Relaxed structures from a DFT study of Cl on O's site in amorphous In-Ga oxide (In:Ga = 2:1)

They can include metastable forms and reference structures, such as a clean host or a free molecule. Learned potentials proposed many of the starting structures, and made any amorphous part.

A periodic cell (ClGa24In48O107, charge -1), relaxed in HSE06:
180
Lattice="13.1881 0 0 0 13.1881 0 0 0 13.1881" pbc="T T T"
In 3.284 5.326 0.059
In 8.342 1.004 0.2
O 12.048 10.364 0.158
In 0.862 10.863 0.181
In 2.4 0.911 0.25
O 2.648 11.97 0.411
O 10.387 12.869 0.391
O 7.507 7.477 0.475
O 10.441 8.182 0.584
Ga 4.369 11.307 0.735
O 11.938 3.328 0.826
In 11.781 1.159 1.043
O 3.836 3.586 1.039
In 9.936 4.125 0.982
Ga 8.757 8.664 1.031
O 8.172 10.393 0.984
Ga 1.04 7.037 1.085
O 6.447 2.064 1.31
O 0.673 0.804 1.417
O 0.515 8.77 1.446
Ga 0.252 4.124 1.455
O 7.589 4.793 1.475
Ga 11.795 9.189 1.54
O 9.626 2.185 1.624
O 2.467 6.305 2.039
O 7.874 13.151 1.985
O 3.561 0.879 2.079
O 13.026 5.88 2.069
O 5.669 8.534 2.071
In 9.525 11.894 2.124
In 5.805 0.344 2.446
O 5.229 11.505 2.351
Ga 6.815 3.463 2.451
O 5.053 5.924 2.528
In 6.984 6.716 2.502
O 0.661 11.291 2.522
O 10.155 5.27 2.736
O 8.351 8.339 2.826
O 10.96 10.454 2.775
O 1.202 3.569 2.881
In 3.894 7.594 2.945
In 6.794 10.153 2.888
O 10.99 0.179 2.973
In 3.211 2.878 2.975
O 3.095 9.485 3.024
O 11.704 8.085 3.136
In 1.849 13.061 3.075
O 5.278 3.397 3.508
Ga 11.534 6.26 3.464
In 1.027 9.371 3.471
In 9.591 1.692 3.627
In 1.335 5.46 3.841
O 8.527 10.87 3.833
O 7.891 3.042 3.941
In 9.947 8.886 4.012
In 12.204 11.917 3.98
Ga 4.926 5.192 4.246
O 7.065 5.737 4.307
O 1.599 7.516 4.309
Ga 3.884 10.346 4.439
O 5.703 0.677 4.463
O 2.587 1.523 4.534
O 3.079 11.961 4.515
O 0.423 0.078 4.596
O 3.107 4.541 4.55
In 9.009 4.932 4.58
O 10.512 3.292 4.712
O 5.646 9.957 4.695
O 12.647 5.598 4.808
O 10.034 6.813 4.905
O 4.504 6.981 5.011
O 8.899 0.465 5.131
O 0.129 10.316 5.134
In 6.191 2.558 5.262
In 4.011 0.281 5.649
In 9.07 11.602 5.74
Ga 1.136 1.266 5.817
O 11.142 11.836 5.864
O 5.367 4.495 5.998
In 2.713 7.509 6.027
O 9.862 9.423 5.996
O 3.013 9.662 5.96
O 7.279 8.048 6.233
Ga 11.35 2.975 6.268
Ga 6.424 9.63 6.316
In 6.294 6.253 6.526
In 1.555 11.158 6.459
O 12.444 1.51 6.637
O 4.522 2.11 6.623
In 3.284 3.92 6.634
O 8.283 5.319 6.715
O 7.292 11.205 6.704
Ga 8.883 1.172 6.789
O 1.554 2.775 6.833
In 12.777 6.239 6.794
In 9.232 7.479 6.787
In 11.786 9.979 6.779
O 1.684 5.755 6.876
O 2.126 13.133 6.872
O 7.295 2.073 6.996
O 9.909 2.576 7.333
O 12.851 8.274 7.267
O 12.07 4.228 7.466
O 4.837 12.576 7.487
O 9.492 12.912 7.739
O 10.745 6.722 7.929
O 3.31 7.637 7.926
O 12.96 11.406 7.91
In 11.659 13.065 7.906
O 5.525 9.762 8.009
In 8.34 3.752 8.109
In 5.617 1.659 8.328
Ga 6.317 11.594 8.286
In 0.255 2.854 8.416
Ga 3.701 9.32 8.385
O 2.404 10.613 8.429
O 3.708 4.55 8.582
O 5.886 6.452 8.597
O 10.812 9.569 8.698
In 3.15 12.711 8.788
O 8.323 8.184 8.906
In 2.222 5.983 8.979
Ga 11.937 7.981 9.02
Ga 11.302 5.109 9.092
O 12.818 6.205 9.13
O 6.542 0.027 9.331
O 12.524 1.237 9.348
O 6.589 3.345 9.263
O 7.813 10.945 9.441
O 9.437 4.933 9.453
O 3.918 1.415 9.551
Ga 9.25 9.693 9.63
O 8.806 1.947 9.664
In 6.249 8.193 9.724
In 8.635 12.919 9.768
O 1.451 3.6 9.934
In 5.325 4.902 9.946
Ga 8.877 6.644 9.866
In 0.65 10.804 9.861
O 1.455 12.736 9.867
O 4.134 8.797 10.168
O 13.119 8.879 10.151
O 10.671 12.876 10.23
O 11.774 3.716 10.286
O 4.292 11.663 10.349
O 10.381 7.421 10.597
In 10.661 1.927 10.693
Ga 2.938 2.572 10.653
O 7.312 6.552 10.787
Ga 0.222 0.468 10.898
In 1.621 7.824 10.909
Ga 7.7 2.737 10.965
In 5.328 0.041 11.24
Ga 3.715 10.199 11.301
O 3.933 3.999 11.372
O 9.499 10.137 11.418
O 6.495 9.225 11.544
O 1.872 9.964 11.532
O 1.522 1.688 11.646
O 13.002 11.97 11.629
In 0.128 3.421 11.684
O 6.604 4.057 11.73
O 8.346 12.708 11.846
O 6.644 1.513 11.856
In 10.915 11.607 11.979
O 12.195 1.517 12.056
In 7.54 10.874 12.145
O 3.986 1.325 12.213
O 9.184 2.608 12.196
Cl 12.634 6.357 12.306
Ga 10.548 7.011 12.347
O 9.528 5.557 12.733
In 7.363 5.668 12.669
O 5.117 6.274 12.689
O 2.143 7.077 12.785
In 5.237 2.85 12.878
O 5.745 11.984 12.864
O 1.288 4.274 13.131
In 5.523 8.219 13.115
O 4.108 9.71 13.053
